Relaxed surfaces of Pd2Ag (I4/mmm)

Miller indices refer to the conventional cell with roughly a = 2.8 Å, c = 12.2 Å. A slab's termination, or an adsorbate's site, needn't be the most stable one. Unless it was free, the lattice is the bulk crystal's, which may come from another functional.

A (103) slab (4 Ag and 8 Pd atoms), relaxed in RPBE:
12
Lattice="2.8364 0 0 -1.4182 7.5182 0 0 0 21.4618" pbc="T T F"
Ag 1.418 5.906 7.144
Pd 0 3.322 7.248
Pd 1.418 0.916 7.307
Ag 1.418 4.304 9.532
Pd 0 1.77 9.6
Pd 0 6.842 9.568
Pd 0 0.169 11.894
Ag 1.418 2.707 11.93
Pd 0 5.241 11.862
Pd 0 3.688 14.214
Pd 1.418 6.095 14.154
Ag 1.418 1.105 14.318

A (103) slab with H added as an adsorbate (8 Ag, 1 H and 16 Pd atoms), relaxed in RPBE with the first 12 atoms held:
25
Lattice="5.6728 0 0 -1.4182 7.5182 0 0 0 21.4618" pbc="T T F"
Ag 1.418 5.906 5.894
Ag 4.255 5.906 5.894
Pd 0 3.322 5.998
Pd 2.836 3.322 5.998
Pd 1.418 0.916 6.057
Pd 4.255 0.916 6.057
Ag 1.418 4.304 8.282
Ag 4.255 4.304 8.282
Pd 0 6.842 8.318
Pd 2.836 6.842 8.318
Pd 0 1.77 8.35
Pd 2.836 1.77 8.35
Pd -0.003 0.174 10.648
Pd 2.836 0.184 10.645
Pd -0.003 5.258 10.624
Pd 2.836 5.256 10.625
Ag 1.416 2.713 10.673
Ag 4.253 2.719 10.687
Pd 1.416 6.119 12.916
Pd 4.251 6.118 12.946
Pd 0.023 3.669 12.994
Pd 2.805 3.671 12.995
Ag 1.417 1.104 13.06
Ag 4.254 1.111 13.074
H 4.253 4.479 13.709

A (103) slab with H added as an adsorbate (8 Ag, 1 H and 16 Pd atoms), relaxed in RPBE with the first 12 atoms held:
25
Lattice="5.6728 0 0 -1.4182 7.5182 0 0 0 21.4618" pbc="T T F"
Ag 1.418 5.906 5.894
Ag 4.255 5.906 5.894
Pd 0 3.322 5.998
Pd 2.836 3.322 5.998
Pd 1.418 0.916 6.057
Pd 4.255 0.916 6.057
Ag 1.418 4.304 8.282
Ag 4.255 4.304 8.282
Pd 0 6.842 8.318
Pd 2.836 6.842 8.318
Pd 0 1.77 8.35
Pd 2.836 1.77 8.35
Pd -0.003 0.177 10.646
Pd 2.835 0.176 10.645
Pd 0 5.254 10.625
Pd 2.836 5.252 10.622
Ag 1.415 2.712 10.683
Ag 4.255 2.714 10.68
Pd 1.442 6.093 12.95
Pd 0 3.653 13.019
Pd 2.835 3.657 12.971
Pd 4.229 6.095 12.951
Ag 1.416 1.091 13.07
Ag 4.254 1.103 13.068
H 0 5.331 13.712

A (103) slab with H added as an adsorbate (8 Ag, 1 H and 16 Pd atoms), relaxed in RPBE with the first 12 atoms held:
25
Lattice="5.6728 0 0 -1.4182 7.5182 0 0 0 21.4618" pbc="T T F"
Ag 1.418 5.906 5.894
Ag 4.255 5.906 5.894
Pd 0 3.322 5.998
Pd 2.836 3.322 5.998
Pd 1.418 0.916 6.057
Pd 4.255 0.916 6.057
Ag 1.418 4.304 8.282
Ag 4.255 4.304 8.282
Pd 0 6.842 8.318
Pd 2.836 6.842 8.318
Pd 0 1.77 8.35
Pd 2.836 1.77 8.35
Pd 0.002 0.189 10.643
Pd 2.836 0.19 10.643
Pd 0.001 5.259 10.626
Pd 2.838 5.267 10.637
Ag 1.42 2.722 10.684
Ag 4.255 2.727 10.678
Pd 1.433 6.109 12.944
Pd 4.246 6.112 12.945
Pd 0.002 3.68 12.974
Pd 2.837 3.691 12.98
Ag 1.418 1.139 13.083
Ag 4.255 1.129 13.058
H 0.005 6.585 13.804

A (103) slab with CO added as an adsorbate (8 Ag, 1 C, 1 O and 16 Pd atoms), relaxed in RPBE with the first 12 atoms held:
26
Lattice="5.6728 0 0 -1.4182 7.5182 0 0 0 21.4618" pbc="T T F"
Ag 1.418 5.906 5.894
Ag 4.255 5.906 5.894
Pd 0 3.322 5.998
Pd 2.836 3.322 5.998
Pd 1.418 0.916 6.057
Pd 4.255 0.916 6.057
Ag 1.418 4.304 8.282
Ag 4.255 4.304 8.282
Pd 0 6.842 8.318
Pd 2.836 6.842 8.318
Pd 0 1.77 8.35
Pd 2.836 1.77 8.35
Pd -0.002 0.172 10.649
Pd 2.834 0.173 10.648
Pd -0.001 5.256 10.621
Pd 2.835 5.258 10.642
Ag 1.413 2.712 10.673
Ag 4.256 2.711 10.674
Ag 1.412 1.084 13.048
Ag 4.252 1.066 13.044
Pd -0.005 3.637 13.042
Pd 2.833 3.605 12.954
Pd 1.417 6.054 12.984
Pd 4.248 6.054 12.986
C -0.003 5.32 14.296
O -0.002 5.31 15.485

A (103) slab with CO added as an adsorbate (8 Ag, 1 C, 1 O and 16 Pd atoms), relaxed in RPBE with the first 12 atoms held:
26
Lattice="5.6728 0 0 -1.4182 7.5182 0 0 0 21.4618" pbc="T T F"
Ag 1.418 5.906 5.894
Ag 4.255 5.906 5.894
Pd 0 3.322 5.998
Pd 2.836 3.322 5.998
Pd 1.418 0.916 6.057
Pd 4.255 0.916 6.057
Ag 1.418 4.304 8.282
Ag 4.255 4.304 8.282
Pd 0 6.842 8.318
Pd 2.836 6.842 8.318
Pd 0 1.77 8.35
Pd 2.836 1.77 8.35
Pd 0.002 0.182 10.642
Pd 0.008 5.264 10.64
Pd 2.83 5.263 10.639
Pd 2.837 0.151 10.658
Ag 1.421 2.711 10.667
Ag 4.253 2.714 10.668
Pd 4.254 6.071 12.909
Ag 4.261 1.111 13.044
Pd -0.006 3.643 12.96
Pd 2.843 3.644 12.962
Pd 1.419 6.1 13.032
Ag 1.413 1.109 13.051
C 1.416 5.894 14.9
O 1.415 5.795 16.052

A (103) slab (7 Ag and 14 Pd atoms), relaxed in r2SCAN:
21
Lattice="2.7753 0 0 -1.3876 7.3767 0 0 0 28.1839" pbc="T T F"
Ag 1.388 5.806 7.149
Pd 0 3.288 7.249
Pd 1.388 0.906 7.281
Pd 0 1.769 9.533
Ag 1.388 4.258 9.498
Pd 0 6.728 9.509
Pd 0 0.198 11.777
Ag 1.388 2.698 11.817
Pd 0 5.176 11.808
Ag 1.388 1.112 14.092
Pd 0 3.602 14.122
Pd 1.388 5.999 14.062
Pd 0 2.026 16.406
Pd 1.388 4.425 16.376
Ag 0 6.903 16.367
Pd 0 0.455 18.651
Pd 1.388 2.873 18.675
Ag 0 5.343 18.686
Pd 1.388 1.318 20.903
Pd 1.388 6.313 20.934
Ag 0 3.795 21.035

A (001) slab (3 Ag and 6 Pd atoms), relaxed in r2SCAN with the first 3 atoms held:
9
Lattice="2.7753 0 0 0 2.7753 0 0 0 30.6068" pbc="T T F"
Ag 1.388 1.388 13.29
Pd 0 0 15.353
Pd 1.388 1.388 17.317
Ag 0 0 7.236
Pd 1.388 1.388 9.257
Pd 0 0 11.227
Ag 0 0 19.378
Pd 1.388 1.388 21.437
Pd 0 0 23.368

A (102) slab (10 Ag and 20 Pd atoms), relaxed in r2SCAN:
30
Lattice="2.7753 0 0 0 13.3848 0 0 0 26.5789" pbc="T T F"
Pd 0 7.311 7.337
Ag 1.388 4.891 7.565
Pd 0 2.464 8.079
Pd 1.388 0.149 8.517
Ag 0 11.093 8.758
Pd 1.388 8.676 9.241
Pd 0 6.252 9.748
Ag 1.388 3.804 10.144
Pd 0 1.361 10.601
Pd 1.388 12.369 10.975
Ag 0 9.937 11.351
Pd 1.388 7.482 11.792
Pd 0 5.118 12.256
Ag 1.388 2.669 12.691
Pd 0 0.208 13.085
Pd 1.388 11.238 13.494
Ag 0 8.777 13.888
Pd 1.388 6.327 14.323
Pd 0 3.964 14.787
Ag 1.388 1.509 15.228
Pd 0 12.462 15.603
Pd 1.388 10.084 15.978
Ag 0 7.642 16.435
Pd 1.388 5.194 16.831
Pd 0 2.77 17.338
Ag 1.388 0.352 17.82
Pd 0 11.296 18.062
Pd 1.388 8.981 18.5
Ag 0 6.555 19.014
Pd 1.388 4.135 19.242

A (101) slab (6 Ag and 12 Pd atoms), relaxed in r2SCAN:
18
Lattice="2.7753 0 0 -1.3876 6.2459 0 0 0 29.719" pbc="T T F"
Pd 1.388 1.674 7.349
Ag 1.388 5.586 8.015
Pd 0 3.343 8.982
Pd 1.388 1.077 9.923
Ag 1.388 5.01 10.786
Pd 0 2.692 11.704
Pd 1.388 0.465 12.61
Ag 1.388 4.399 13.506
Pd 0 2.075 14.396
Pd 0 6.101 15.323
Ag 1.388 3.777 16.214
Pd 0 1.464 17.109
Pd 0 5.484 18.015
Ag 1.388 3.165 18.933
Pd 0 0.853 19.796
Pd 0 4.833 20.737
Ag 1.388 2.589 21.704
Pd 0 0.256 22.37

A (105) slab (18 Ag and 36 Pd atoms), relaxed in r2SCAN:
54
Lattice="2.7753 0 0 0 18.4635 0 0 0 30.8768" pbc="T T F"
Ag 0 0.209 7.244
Pd 1.388 2.515 7.922
Pd 0 11.651 7.979
Pd 0 4.782 8.453
Pd 1.388 13.938 8.452
Ag 1.388 7.204 8.939
Ag 0 16.372 8.902
Pd 0 9.555 9.638
Pd 1.388 0.305 9.663
Pd 0 2.665 10.293
Pd 1.388 11.884 10.322
Ag 1.388 5.098 10.863
Ag 0 14.322 10.859
Pd 0 7.494 11.445
Pd 1.388 16.71 11.446
Pd 0 0.579 12.063
Pd 1.388 9.811 12.068
Ag 1.388 2.997 12.723
Ag 0 12.228 12.739
Pd 0 5.399 13.319
Pd 1.388 14.631 13.316
Pd 1.388 7.728 13.861
Pd 0 16.963 13.861
Ag 1.388 0.897 14.536
Ag 0 10.125 14.539
Pd 0 3.294 15.177
Pd 1.388 12.526 15.184
Pd 1.388 5.63 15.7
Pd 0 14.861 15.693
Ag 0 8.026 16.34
Ag 1.388 17.262 16.337
Pd 0 1.195 17.016
Pd 1.388 10.423 17.016
Pd 1.388 3.524 17.558
Pd 0 12.756 17.561
Ag 1.388 15.158 18.138
Ag 0 5.926 18.154
Pd 1.388 8.344 18.814
Pd 0 17.576 18.809
Pd 1.388 1.429 19.432
Pd 0 10.677 19.431
Ag 0 3.825 20.014
Ag 1.388 13.065 20.017
Pd 1.388 6.258 20.584
Pd 0 15.502 20.555
Pd 0 8.618 21.214
Pd 1.388 17.832 21.239
Ag 0 1.719 21.938
Ag 1.388 11.015 21.974
Pd 1.388 4.141 22.424
Pd 0 13.449 22.425
Pd 1.388 15.736 22.898
Pd 0 6.408 22.955
Ag 1.388 8.714 23.633
